Relaxed structures: Pm-3m ScRh3(100) on P4/mmm Sr2Nb5O9(001)

5 cells of ScRh3(100) on 4 of Sr2Nb5O9(001), with [02-1] along [100]; the film is strained by −4.8% and −4.8% in the plane and +5.5% along its normal. The learned potential PET-MAD placed the film on the substrate, for up to three pairs of terminations. DFT then relaxed up to 6 Å on each side of the interface, with the rest of the substrate held and the rest of the film rigid, and the same atoms of each slab alone.

The interface (20 Nb, 36 O, 45 Rh, 15 Sc and 8 Sr atoms), relaxed in r2SCAN+rVV10:
124
Lattice="8.28 0 0 0 8.28 0 0 0 35.84" pbc="T T F"
O 2.045 2.054 6.55
O 6.185 2.054 6.55
O 2.045 6.194 6.55
O 6.185 6.194 6.55
Sr 0.017 0.004 6.887
Sr 4.157 0.004 6.887
Sr 0.017 4.144 6.887
Sr 4.157 4.144 6.887
Nb 2.071 2.069 8.499
O 4.137 2.071 8.497
Nb 6.211 2.069 8.499
O 8.277 2.071 8.497
O 2.075 4.136 8.497
O 6.215 4.136 8.497
Nb 2.071 6.209 8.499
O 4.137 6.211 8.497
Nb 6.211 6.209 8.499
O 8.277 6.211 8.497
O 2.075 8.276 8.497
O 6.215 8.276 8.497
O 2.061 2.063 10.453
O 6.201 2.063 10.453
O 2.061 6.204 10.453
O 6.201 6.204 10.453
Sr 0.005 0.003 10.682
Sr 4.145 0.003 10.682
Sr 0.005 4.143 10.682
Sr 4.145 4.143 10.682
O 6.21 0 12.369
O 4.14 2.067 12.369
O 8.275 2.07 12.369
O 2.074 4.138 12.365
O 6.207 4.136 12.369
O 4.138 6.214 12.365
O 8.278 6.204 12.365
O 2.064 8.278 12.366
Nb 2.067 2.068 12.589
Nb 6.207 2.068 12.592
Nb 2.067 6.208 12.589
Nb 6.207 6.208 12.589
Nb 0.002 2.068 14.547
Nb 4.135 2.068 14.547
Nb 6.208 4.143 14.546
Nb 6.208 8.275 14.547
O 8.279 -0.001 14.564
Nb 2.065 4.14 14.551
O 4.138 4.138 14.564
O 8.277 4.139 14.563
Nb 0 6.212 14.551
Nb 4.137 6.205 14.551
Nb 2.071 8.277 14.551
O 4.139 8.278 14.564
O 0.008 2.068 16.559
O 4.128 2.07 16.559
O 2.082 4.143 16.55
O 6.208 4.149 16.559
O 0.002 6.195 16.55
O 4.134 6.221 16.551
O 2.055 8.274 16.551
O 6.208 8.268 16.559
Nb 2.069 2.069 16.935
Nb 6.208 6.208 16.935
Nb 6.208 2.069 17.124
Nb 2.068 6.208 17.176
Rh 7.042 0.402 19.108
Rh 4.543 1.237 19.109
Rh 7.878 2.901 19.108
Rh 5.379 3.736 19.109
Rh 2.97 4.575 19.147
Rh 0.437 5.309 19.147
Rh 3.703 7.108 19.147
Rh 1.171 7.842 19.147
Rh 2.071 2.069 19.254
Rh 6.211 6.209 19.254
Rh 2.865 0.389 21.217
Sc 0.358 1.247 21.25
Rh 6.21 2.068 21.168
Rh 1.277 3.747 21.217
Rh 4.532 5.414 21.217
Sc 2.071 6.208 21.164
Rh 7.89 7.003 21.217
Sc 3.784 2.89 21.251
Sc 7.032 4.495 21.25
Sc 5.389 7.921 21.25
Rh 2.07 2.068 23.243
Rh 6.21 6.208 23.244
Rh 7.035 0.407 23.264
Rh 4.549 1.244 23.264
Rh 7.871 2.893 23.264
Rh 5.386 3.729 23.264
Rh 2.901 4.556 23.273
Rh 0.418 5.378 23.273
Rh 3.723 7.039 23.273
Rh 1.239 7.861 23.273
Rh 2.898 0.412 25.325
Sc 0.416 1.241 25.297
Rh 6.21 2.068 25.325
Sc 3.728 2.897 25.297
Rh 1.242 3.724 25.325
Sc 7.04 4.553 25.297
Rh 4.554 5.38 25.325
Sc 2.072 6.209 25.297
Rh 7.866 7.036 25.325
Sc 5.384 7.865 25.297
Rh 7.041 0.411 27.349
Rh 4.557 1.239 27.349
Rh 2.073 2.067 27.349
Rh 7.869 2.895 27.349
Rh 5.385 3.723 27.349
Rh 2.901 4.551 27.349
Rh 0.417 5.379 27.349
Rh 6.213 6.207 27.349
Rh 3.729 7.035 27.349
Rh 1.245 7.863 27.349
Rh 2.903 0.413 29.364
Sc 0.419 1.238 29.423
Rh 6.215 2.069 29.364
Sc 3.732 2.894 29.423
Rh 1.247 3.725 29.364
Sc 7.043 4.55 29.423
Rh 4.559 5.381 29.364
Sc 2.075 6.206 29.423
Rh 7.871 7.037 29.364
Sc 5.388 7.862 29.423

The strained slab of Pm-3m ScRh3(100) alone (45 Rh and 15 Sc atoms), relaxed in r2SCAN+rVV10:
60
Lattice="8.28 0 0 0 8.28 0 0 0 24" pbc="T T F"
Rh 7.04 0.415 6.875
Rh 4.556 1.243 6.875
Rh 2.072 2.071 6.875
Rh 7.867 2.9 6.875
Rh 5.384 3.727 6.875
Rh 2.9 4.556 6.875
Rh 0.416 5.383 6.875
Rh 6.212 6.212 6.875
Rh 3.728 7.039 6.875
Rh 1.244 7.867 6.875
Rh 2.9 0.416 8.898
Sc 0.415 1.244 8.867
Rh 6.212 2.071 8.898
Sc 3.727 2.9 8.867
Rh 1.244 3.728 8.898
Sc 7.04 4.556 8.867
Rh 4.556 5.383 8.898
Sc 2.071 6.212 8.867
Rh 7.868 7.04 8.898
Sc 5.383 7.867 8.867
Rh 7.04 0.415 10.916
Rh 4.555 1.243 10.916
Rh 2.071 2.071 10.916
Rh 7.867 2.899 10.916
Rh 5.383 3.727 10.916
Rh 2.899 4.556 10.916
Rh 0.415 5.383 10.916
Rh 6.211 6.212 10.916
Rh 3.727 7.04 10.916
Rh 1.243 7.868 10.916
Rh 2.898 0.415 12.985
Sc 0.416 1.244 12.957
Rh 6.21 2.071 12.985
Sc 3.728 2.9 12.957
Rh 1.242 3.727 12.985
Sc 7.04 4.556 12.957
Rh 4.554 5.383 12.985
Sc 2.072 6.212 12.957
Rh 7.866 7.039 12.985
Sc 5.384 7.868 12.957
Rh 7.042 0.415 15.01
Rh 4.557 1.242 15.01
Rh 2.074 2.071 15.01
Rh 7.869 2.898 15.01
Rh 5.386 3.727 15.01
Rh 2.901 4.554 15.01
Rh 0.418 5.383 15.01
Rh 6.213 6.21 15.01
Rh 3.73 7.039 15.01
Rh 1.245 7.866 15.01
Rh 2.904 0.416 17.025
Rh 6.216 2.072 17.025
Rh 1.248 3.728 17.025
Rh 4.56 5.384 17.025
Rh 7.872 7.04 17.025
Sc 0.42 1.242 17.084
Sc 3.732 2.898 17.084
Sc 7.044 4.554 17.084
Sc 2.076 6.21 17.084
Sc 5.388 7.866 17.084

The interface (20 Nb, 36 O, 45 Rh, 15 Sc and 8 Sr atoms), relaxed in r2SCAN+rVV10:
124
Lattice="8.28 0 0 0 8.28 0 0 0 35.84" pbc="T T F"
O 2.045 2.054 6.55
O 6.185 2.054 6.55
O 2.045 6.194 6.55
O 6.185 6.194 6.55
Sr 0.017 0.004 6.887
Sr 4.157 0.004 6.887
Sr 0.017 4.144 6.887
Sr 4.157 4.144 6.887
Nb 2.071 2.069 8.5
O 4.137 2.071 8.497
Nb 6.211 2.069 8.5
O 8.277 2.071 8.497
O 2.075 4.136 8.497
O 6.215 4.136 8.497
Nb 2.071 6.209 8.5
O 4.137 6.211 8.497
Nb 6.211 6.209 8.5
O 8.277 6.211 8.497
O 2.075 8.276 8.497
O 6.215 8.276 8.497
O 2.061 2.063 10.454
O 6.201 2.063 10.454
O 2.061 6.204 10.454
O 6.201 6.204 10.454
Sr 0.005 0.003 10.682
Sr 4.145 0.003 10.682
Sr 0.005 4.143 10.682
Sr 4.145 4.143 10.682
O 6.196 0 12.335
O -0.001 2.082 12.334
O 8.276 6.195 12.335
O 2.083 8.276 12.334
O 4.136 2.089 12.44
O 2.089 4.139 12.44
O 6.189 4.137 12.44
O 4.139 6.188 12.44
Nb 2.071 2.076 12.568
Nb 6.2 2.072 12.568
Nb 2.075 6.204 12.568
Nb 6.204 6.2 12.568
O 8.278 8.278 14.402
Nb 2.077 0.001 14.47
Nb 8.275 2.078 14.47
O 8.278 4.138 14.542
Nb 0.002 6.199 14.47
O 4.138 8.278 14.54
Nb 6.199 8.277 14.471
Nb 4.114 2.067 14.601
O 4.138 4.138 14.605
Nb 6.208 4.11 14.601
Nb 2.067 4.166 14.602
Nb 4.164 6.21 14.602
O 1.866 0.144 16.503
O 8.132 1.868 16.502
O 0.142 6.408 16.504
O 6.408 8.133 16.504
Nb 6.008 1.876 16.705
Nb 1.875 2.266 16.703
Nb 6.399 6.008 16.697
Nb 2.263 6.401 16.698
O 3.953 1.976 16.762
O 6.304 3.952 16.76
O 1.978 4.323 16.761
O 4.32 6.304 16.758
Sc 8.276 0 17.673
Sc 3.591 1.57 19.022
Sc 6.739 3.593 19.014
Sc 1.58 4.691 19.02
Sc 4.704 6.733 19.015
Rh 6.136 0.882 19.229
Rh 0.872 2.149 19.23
Rh 4.162 4.148 19.158
Rh 7.436 6.131 19.227
Rh 2.155 7.422 19.226
Rh 4.155 0.007 21.142
Rh 5.058 2.514 21.145
Rh 2.52 3.244 21.142
Rh 0.016 4.145 21.145
Rh 5.793 5.05 21.139
Rh 3.255 5.783 21.138
Rh 1.672 0.781 21.28
Rh 7.518 1.661 21.281
Rh 0.793 6.628 21.28
Rh 6.641 7.512 21.27
Sc 3.352 1.67 23.239
Sc 6.633 3.343 23.24
Rh 4.157 4.148 23.237
Sc 1.68 4.951 23.239
Sc 4.962 6.624 23.236
Sc 0.016 0.005 23.321
Rh 5.811 0.836 23.288
Rh 0.846 2.491 23.289
Rh 7.466 5.801 23.287
Rh 2.503 7.456 23.289
Rh 4.156 0.007 25.32
Rh 1.672 0.834 25.32
Rh 7.468 1.663 25.32
Rh 4.984 2.49 25.32
Rh 2.5 3.319 25.32
Rh 0.016 4.146 25.32
Rh 5.812 4.975 25.32
Rh 3.328 5.803 25.32
Rh 0.844 6.631 25.32
Rh 6.64 7.458 25.32
Sc 0.016 0.009 27.328
Sc 3.328 1.665 27.328
Sc 6.64 3.321 27.328
Sc 1.672 4.977 27.328
Sc 4.984 6.633 27.328
Rh 5.811 0.836 27.35
Rh 0.843 2.492 27.35
Rh 4.155 4.148 27.35
Rh 7.467 5.804 27.35
Rh 2.499 7.46 27.35
Rh 4.157 0.006 29.329
Rh 1.674 0.831 29.329
Rh 7.469 1.662 29.329
Rh 4.986 2.487 29.329
Rh 2.501 3.318 29.329
Rh 0.018 4.143 29.329
Rh 5.813 4.974 29.329
Rh 3.33 5.799 29.329
Rh 0.845 6.63 29.329
Rh 6.642 7.455 29.329

The strained slab of Pm-3m ScRh3(100) alone (45 Rh and 15 Sc atoms), relaxed in r2SCAN+rVV10:
60
Lattice="8.28 0 0 0 8.28 0 0 0 24" pbc="T T F"
Sc 0.022 0.012 6.749
Sc 3.334 1.668 6.749
Sc 6.646 3.324 6.749
Sc 1.678 4.98 6.749
Sc 4.99 6.636 6.749
Rh 5.819 0.84 6.993
Rh 0.85 2.496 6.993
Rh 4.162 4.152 6.993
Rh 7.474 5.808 6.993
Rh 2.506 7.464 6.993
Rh 4.162 0.012 8.964
Rh 1.678 0.84 8.964
Rh 7.474 1.668 8.964
Rh 4.99 2.496 8.964
Rh 2.506 3.324 8.964
Rh 0.022 4.152 8.964
Rh 5.818 4.98 8.964
Rh 3.334 5.808 8.964
Rh 0.85 6.636 8.964
Rh 6.646 7.464 8.964
Sc 0.022 0.012 11
Rh 5.818 0.84 11.038
Sc 3.334 1.668 11
Rh 0.85 2.496 11.038
Sc 6.646 3.324 11
Rh 4.162 4.152 11.038
Sc 1.678 4.98 11
Rh 7.474 5.808 11.038
Sc 4.99 6.636 11
Rh 2.506 7.464 11.038
Rh 4.162 0.012 13.075
Rh 1.678 0.84 13.075
Rh 7.474 1.668 13.075
Rh 4.99 2.496 13.075
Rh 2.506 3.324 13.075
Rh 0.022 4.152 13.075
Rh 5.818 4.98 13.075
Rh 3.334 5.808 13.075
Rh 0.85 6.636 13.075
Rh 6.646 7.464 13.075
Sc 0.022 0.014 15.083
Rh 5.817 0.841 15.105
Sc 3.334 1.67 15.083
Rh 0.849 2.498 15.105
Sc 6.646 3.326 15.083
Rh 4.161 4.154 15.105
Sc 1.678 4.982 15.083
Rh 7.473 5.809 15.105
Sc 4.99 6.638 15.083
Rh 2.505 7.465 15.105
Rh 4.163 0.011 17.084
Rh 1.68 0.837 17.083
Rh 7.475 1.667 17.084
Rh 4.992 2.493 17.083
Rh 2.507 3.323 17.084
Rh 0.024 4.149 17.083
Rh 5.819 4.979 17.084
Rh 3.336 5.805 17.083
Rh 0.851 6.635 17.084
Rh 6.648 7.461 17.083

The interface (20 Nb, 36 O, 45 Rh, 15 Sc and 8 Sr atoms), relaxed in r2SCAN+rVV10:
124
Lattice="8.28 0 0 0 8.28 0 0 0 36" pbc="T T F"
O 2.065 0.002 6.543
O 6.205 0.002 6.543
O 0.001 2.073 6.546
O 4.141 2.073 6.546
O 2.065 4.143 6.543
O 6.205 4.143 6.543
O 0.001 6.213 6.546
O 4.141 6.213 6.546
Nb 2.075 2.077 6.664
Nb 6.215 2.077 6.664
Nb 2.075 6.217 6.664
Nb 6.215 6.217 6.664
Nb 0.001 2.069 8.603
Nb 4.141 2.069 8.603
Nb 2.073 4.134 8.604
Nb 6.213 4.134 8.604
Nb 0.001 6.209 8.603
Nb 4.141 6.209 8.603
Nb 2.073 8.274 8.604
Nb 6.213 8.274 8.604
O 0.001 4.139 8.727
O 4.141 4.139 8.727
O 0.001 8.279 8.727
O 4.141 8.279 8.727
Nb 2.072 2.071 10.643
Nb 6.212 2.071 10.643
Nb 2.072 6.21 10.643
Nb 6.212 6.21 10.643
O 2.07 0 10.793
O 6.21 0 10.793
O 0 2.07 10.793
O 4.14 2.07 10.793
O 2.07 4.14 10.793
O 6.21 4.14 10.793
O 0 6.21 10.793
O 4.14 6.21 10.793
Sr 4.122 0.03 12.641
Sr 0.029 0.02 12.682
O 2.091 1.912 12.694
O 6.155 2.177 12.696
Sr 4.147 4.146 12.659
Sr 8.268 4.159 12.67
O 6.209 6.057 12.701
O 2.072 6.349 12.694
O 2.074 4.138 14.337
O 6.192 8.27 14.384
O 8.263 2.094 14.55
O 4.141 6.244 14.627
O 8.276 6.224 14.615
Nb 2.041 2.098 14.683
O 4.122 2.087 14.682
Nb 6.22 2.093 14.687
Nb 2.062 6.227 14.684
Nb 6.212 6.25 14.654
O 6.205 4.143 14.824
O 2.046 0.008 14.856
Sr 4.232 0.065 16.474
O 6.246 1.687 16.512
O 1.952 2.421 16.529
Sr 3.992 4.113 16.517
O 2.077 5.789 16.496
Sr 0.103 4.198 16.606
O 6.221 6.478 16.56
Sr 8.188 0.054 16.743
Rh 6.076 6.017 18.552
Rh 1.054 2.307 19.194
Rh 2.482 5.584 19.322
Rh 4.307 7.545 19.283
Rh 1.828 8.148 19.253
Rh 6.378 1.205 19.354
Rh 3.724 1.806 19.431
Rh 7.195 3.707 19.379
Rh 4.597 4.161 19.416
Rh 0.056 6.18 19.396
Sc 7.226 7.806 21.178
Sc 0.647 4.407 21.315
Rh 6.422 5.327 21.308
Rh 8.017 2.001 21.428
Rh 3.063 3.631 21.427
Sc 3.957 6.12 21.441
Rh 4.759 0.381 21.513
Sc 2.21 1.137 21.484
Sc 5.566 2.819 21.45
Rh 1.444 6.897 21.511
Rh 0.566 0.31 23.438
Rh 8.035 6.109 23.411
Rh 5.604 6.959 23.43
Rh 6.405 1.156 23.459
Rh 3.901 1.998 23.48
Rh 1.41 2.808 23.468
Rh 7.224 3.654 23.46
Rh 4.751 4.485 23.457
Rh 2.248 5.273 23.465
Rh 3.096 7.769 23.488
Rh 4.734 0.325 25.519
Sc 2.252 1.154 25.491
Rh 8.046 1.981 25.519
Sc 5.564 2.81 25.491
Rh 3.078 3.637 25.519
Sc 0.597 4.466 25.491
Rh 6.39 5.293 25.519
Sc 3.909 6.122 25.491
Rh 1.422 6.949 25.519
Sc 7.221 7.778 25.491
Rh 0.598 0.324 27.544
Rh 6.393 1.152 27.544
Rh 3.91 1.98 27.544
Rh 1.425 2.808 27.544
Rh 7.222 3.636 27.544
Rh 4.737 4.464 27.544
Rh 2.254 5.292 27.544
Rh 8.049 6.12 27.544
Rh 5.566 6.948 27.544
Rh 3.081 7.776 27.544
Rh 4.74 0.326 29.559
Sc 2.256 1.152 29.618
Rh 8.052 1.982 29.559
Sc 5.568 2.808 29.618
Rh 3.084 3.638 29.559
Sc 0.6 4.464 29.618
Rh 6.396 5.294 29.559
Sc 3.912 6.12 29.618
Rh 1.428 6.95 29.559
Sc 7.224 7.776 29.618
